Relaxed structures from a DFT study of CCC adsorbed on Al-terminated RuAl(100)

They can include metastable forms and reference structures, such as a clean host or a free molecule. Learned potentials proposed many of the starting structures, and made any amorphous part.

A slab (Al48C3Ru36), relaxed in rev-vdW-DF2 with the first 48 atoms held:
87
Lattice="10.7907 0 0 -4.1503 9.9606 0 0 0 22.5" pbc="T T F"
Al 0 0 6
Al 4.15 0.83 6
Al 8.3 1.66 6
Al 1.66 2.49 6
Al 5.81 3.32 6
Al -0.83 4.15 6
Al 3.32 4.98 6
Al 7.471 5.81 6
Al 0.83 6.64 6
Al 4.98 7.471 6
Al -1.66 8.3 6
Al 2.49 9.131 6
Ru 2.075 0.415 7.496
Ru 6.225 1.245 7.496
Ru -0.415 2.075 7.496
Ru 3.735 2.905 7.496
Ru 7.886 3.735 7.496
Ru 1.245 4.565 7.496
Ru 5.395 5.395 7.496
Ru -1.245 6.225 7.496
Ru 2.905 7.056 7.496
Ru 7.055 7.886 7.496
Ru 0.415 8.716 7.496
Ru 4.565 9.546 7.496
Al 0 0 8.993
Al 4.15 0.83 8.993
Al 8.3 1.66 8.993
Al 1.66 2.49 8.993
Al 5.81 3.32 8.993
Al -0.83 4.15 8.993
Al 3.32 4.98 8.993
Al 7.471 5.81 8.993
Al 0.83 6.64 8.993
Al 4.98 7.471 8.993
Al -1.66 8.3 8.993
Al 2.49 9.131 8.993
Ru 2.075 0.415 10.489
Ru 6.225 1.245 10.489
Ru -0.415 2.075 10.489
Ru 3.735 2.905 10.489
Ru 7.886 3.735 10.489
Ru 1.245 4.565 10.489
Ru 5.395 5.395 10.489
Ru -1.245 6.225 10.489
Ru 2.905 7.056 10.489
Ru 7.055 7.886 10.489
Ru 0.415 8.716 10.489
Ru 4.565 9.546 10.489
Al 4.159 0.821 11.991
Al 8.29 1.683 11.954
Al 1.679 2.46 11.951
Al 5.798 3.325 11.985
Al -0.865 4.156 11.951
Al 3.344 4.995 11.99
Al 7.459 5.815 11.991
Al 0.834 6.668 11.99
Al 5 7.449 11.984
Al -1.651 8.291 11.985
Al 2.462 9.14 11.984
Al -4.125 9.959 11.954
Ru 1.235 4.55 13.403
Ru 4.581 9.57 13.405
Ru 2.079 0.4 13.523
Ru -0.406 2.088 13.517
Ru 7.871 3.733 13.523
Ru 2.936 7.101 13.491
Ru 6.229 1.24 13.556
Ru 3.72 2.917 13.558
Ru 5.342 5.406 13.609
Ru -1.228 6.216 13.557
Ru 7.049 7.887 13.556
Ru 0.445 8.671 13.609
Al 10.765 0.005 14.774
Al 4.147 0.815 14.8
Al 8.315 1.638 14.774
Al 1.656 2.484 14.774
Al 5.8 3.327 14.814
Al -0.833 4.145 14.774
Al 7.458 5.801 14.8
Al -1.65 8.294 14.813
Al 3.19 4.955 14.949
Al 0.858 6.51 14.949
Al 5.013 7.529 14.935
Al 2.531 9.184 14.934
C 3.371 7.755 15.988
C 2.656 6.682 16.434
C 1.944 5.612 16.601

A slab (Al48C3Ru36), relaxed in rev-vdW-DF2 with the first 48 atoms held:
87
Lattice="10.7907 0 0 -4.1503 9.9606 0 0 0 22.5" pbc="T T F"
Al 0 0 6
Al 4.15 0.83 6
Al 8.3 1.66 6
Al 1.66 2.49 6
Al 5.81 3.32 6
Al -0.83 4.15 6
Al 3.32 4.98 6
Al 7.471 5.81 6
Al 0.83 6.64 6
Al 4.98 7.471 6
Al -1.66 8.3 6
Al 2.49 9.131 6
Ru 2.075 0.415 7.496
Ru 6.225 1.245 7.496
Ru -0.415 2.075 7.496
Ru 3.735 2.905 7.496
Ru 7.886 3.735 7.496
Ru 1.245 4.565 7.496
Ru 5.395 5.395 7.496
Ru -1.245 6.225 7.496
Ru 2.905 7.056 7.496
Ru 7.055 7.886 7.496
Ru 0.415 8.716 7.496
Ru 4.565 9.546 7.496
Al 0 0 8.993
Al 4.15 0.83 8.993
Al 8.3 1.66 8.993
Al 1.66 2.49 8.993
Al 5.81 3.32 8.993
Al -0.83 4.15 8.993
Al 3.32 4.98 8.993
Al 7.471 5.81 8.993
Al 0.83 6.64 8.993
Al 4.98 7.471 8.993
Al -1.66 8.3 8.993
Al 2.49 9.131 8.993
Ru 2.075 0.415 10.489
Ru 6.225 1.245 10.489
Ru -0.415 2.075 10.489
Ru 3.735 2.905 10.489
Ru 7.886 3.735 10.489
Ru 1.245 4.565 10.489
Ru 5.395 5.395 10.489
Ru -1.245 6.225 10.489
Ru 2.905 7.056 10.489
Ru 7.055 7.886 10.489
Ru 0.415 8.716 10.489
Ru 4.565 9.546 10.489
Al 4.162 0.831 11.949
Al 5.798 3.32 11.949
Al 7.466 5.822 11.949
Al -1.656 8.289 11.949
Al 10.763 0.022 12
Al 8.332 1.643 12
Al 1.629 2.507 12
Al -0.802 4.128 12
Al 3.302 4.977 11.972
Al 0.834 6.622 11.972
Al 4.976 7.488 11.972
Al 2.508 9.134 11.972
Ru 2.08 0.411 13.43
Ru 7.881 3.739 13.43
Ru 6.228 1.255 13.511
Ru 3.732 2.895 13.511
Ru 5.393 5.397 13.517
Ru -1.253 6.219 13.511
Ru 2.905 7.055 13.514
Ru 7.063 7.892 13.511
Ru 0.418 8.714 13.516
Ru 1.221 4.529 13.611
Ru 4.59 9.582 13.611
Ru -0.415 2.075 13.687
Al 4.153 0.822 14.752
Al 5.808 3.328 14.752
Al 3.318 4.984 14.783
Al 7.462 5.81 14.752
Al 0.834 6.64 14.783
Al 4.976 7.471 14.783
Al -1.651 8.302 14.752
Al 2.492 9.127 14.783
Al 8.144 1.655 14.942
Al 1.816 2.493 14.942
Al -0.886 4.297 14.942
Al 6.698 9.816 14.943
C 0.686 1.341 16.165
C -0.416 2.076 16.151
C 9.273 2.811 16.162

A slab (Al48C3Ru36), relaxed in rev-vdW-DF2 with the first 48 atoms held:
87
Lattice="10.7907 0 0 -4.1503 9.9606 0 0 0 22.5" pbc="T T F"
Al 0 0 6
Al 4.15 0.83 6
Al 8.3 1.66 6
Al 1.66 2.49 6
Al 5.81 3.32 6
Al -0.83 4.15 6
Al 3.32 4.98 6
Al 7.471 5.81 6
Al 0.83 6.64 6
Al 4.98 7.471 6
Al -1.66 8.3 6
Al 2.49 9.131 6
Ru 2.075 0.415 7.496
Ru 6.225 1.245 7.496
Ru -0.415 2.075 7.496
Ru 3.735 2.905 7.496
Ru 7.886 3.735 7.496
Ru 1.245 4.565 7.496
Ru 5.395 5.395 7.496
Ru -1.245 6.225 7.496
Ru 2.905 7.056 7.496
Ru 7.055 7.886 7.496
Ru 0.415 8.716 7.496
Ru 4.565 9.546 7.496
Al 0 0 8.993
Al 4.15 0.83 8.993
Al 8.3 1.66 8.993
Al 1.66 2.49 8.993
Al 5.81 3.32 8.993
Al -0.83 4.15 8.993
Al 3.32 4.98 8.993
Al 7.471 5.81 8.993
Al 0.83 6.64 8.993
Al 4.98 7.471 8.993
Al -1.66 8.3 8.993
Al 2.49 9.131 8.993
Ru 2.075 0.415 10.489
Ru 6.225 1.245 10.489
Ru -0.415 2.075 10.489
Ru 3.735 2.905 10.489
Ru 7.886 3.735 10.489
Ru 1.245 4.565 10.489
Ru 5.395 5.395 10.489
Ru -1.245 6.225 10.489
Ru 2.905 7.056 10.489
Ru 7.055 7.886 10.489
Ru 0.415 8.716 10.489
Ru 4.565 9.546 10.489
Al 4.992 7.459 11.945
Al 2.479 9.142 11.944
Al 0 0.024 11.979
Al 4.121 0.833 11.969
Al 8.312 1.67 11.965
Al 1.649 2.491 11.991
Al 5.81 3.32 11.956
Al -0.819 4.149 11.991
Al 3.308 4.97 11.964
Al 7.5 5.807 11.97
Al 0.829 6.617 11.979
Al -1.66 8.301 11.951
Ru 6.222 1.259 13.534
Ru 3.732 2.892 13.515
Ru 7.888 3.748 13.515
Ru 5.398 5.381 13.535
Ru 2.928 7.076 13.459
Ru 7.089 7.903 13.454
Ru 0.382 8.699 13.453
Ru 4.541 9.523 13.46
Ru 2.015 0.401 13.614
Ru -0.424 2.039 13.591
Ru 1.253 4.601 13.59
Ru -1.186 6.239 13.614
Al 5.106 7.412 14.745
Al 2.366 9.189 14.744
Al 4.13 0.805 14.767
Al 8.286 1.671 14.785
Al 1.66 2.514 14.816
Al 5.81 3.319 14.791
Al -0.83 4.127 14.816
Al 3.333 4.968 14.784
Al 7.49 5.836 14.767
Al -1.659 8.301 14.824
Al 0.971 6.734 14.973
Al 6.497 9.868 14.973
C 2.661 7.512 15.928
C 4.806 9.09 15.924
C 3.734 8.302 16.169

A slab (Al48C3Ru36), relaxed in rev-vdW-DF2 with the first 48 atoms held:
87
Lattice="10.7907 0 0 -4.1503 9.9606 0 0 0 22.5" pbc="T T F"
Al 0 0 6
Al 4.15 0.83 6
Al 8.3 1.66 6
Al 1.66 2.49 6
Al 5.81 3.32 6
Al -0.83 4.15 6
Al 3.32 4.98 6
Al 7.471 5.81 6
Al 0.83 6.64 6
Al 4.98 7.471 6
Al -1.66 8.3 6
Al 2.49 9.131 6
Ru 2.075 0.415 7.496
Ru 6.225 1.245 7.496
Ru -0.415 2.075 7.496
Ru 3.735 2.905 7.496
Ru 7.886 3.735 7.496
Ru 1.245 4.565 7.496
Ru 5.395 5.395 7.496
Ru -1.245 6.225 7.496
Ru 2.905 7.056 7.496
Ru 7.055 7.886 7.496
Ru 0.415 8.716 7.496
Ru 4.565 9.546 7.496
Al 0 0 8.993
Al 4.15 0.83 8.993
Al 8.3 1.66 8.993
Al 1.66 2.49 8.993
Al 5.81 3.32 8.993
Al -0.83 4.15 8.993
Al 3.32 4.98 8.993
Al 7.471 5.81 8.993
Al 0.83 6.64 8.993
Al 4.98 7.471 8.993
Al -1.66 8.3 8.993
Al 2.49 9.131 8.993
Ru 2.075 0.415 10.489
Ru 6.225 1.245 10.489
Ru -0.415 2.075 10.489
Ru 3.735 2.905 10.489
Ru 7.886 3.735 10.489
Ru 1.245 4.565 10.489
Ru 5.395 5.395 10.489
Ru -1.245 6.225 10.489
Ru 2.905 7.056 10.489
Ru 7.055 7.886 10.489
Ru 0.415 8.716 10.489
Ru 4.565 9.546 10.489
Al 4.995 7.465 11.944
Al 2.475 9.136 11.944
Al 0.004 0.014 11.965
Al 4.136 0.856 11.969
Al 8.322 1.669 11.979
Al 1.655 2.5 11.991
Al 5.81 3.32 11.95
Al -0.825 4.141 11.991
Al 3.298 4.971 11.979
Al 7.485 5.785 11.97
Al 0.826 6.626 11.965
Al -1.66 8.3 11.956
Ru 2.086 0.423 13.515
Ru 6.229 1.282 13.453
Ru 5.393 5.358 13.453
Ru -1.255 6.217 13.515
Ru 2.916 7.086 13.46
Ru 7.07 7.888 13.535
Ru 0.4 8.713 13.534
Ru 4.555 9.515 13.46
Ru -0.445 2.053 13.591
Ru 3.725 2.965 13.614
Ru 7.896 3.675 13.613
Ru 1.275 4.587 13.591
Al 5.082 7.376 14.744
Al 2.388 9.224 14.744
Al 4.166 0.858 14.767
Al 1.638 2.481 14.815
Al 5.811 3.32 14.824
Al -0.808 4.159 14.815
Al 7.455 5.782 14.766
Al 0.815 6.648 14.785
Al -1.66 8.3 14.791
Al -4.134 9.953 14.785
Al 8.27 1.493 14.972
Al 3.351 5.147 14.972
C 3.42 7.006 15.926
C 4.051 9.593 15.925
C 3.735 8.3 16.167
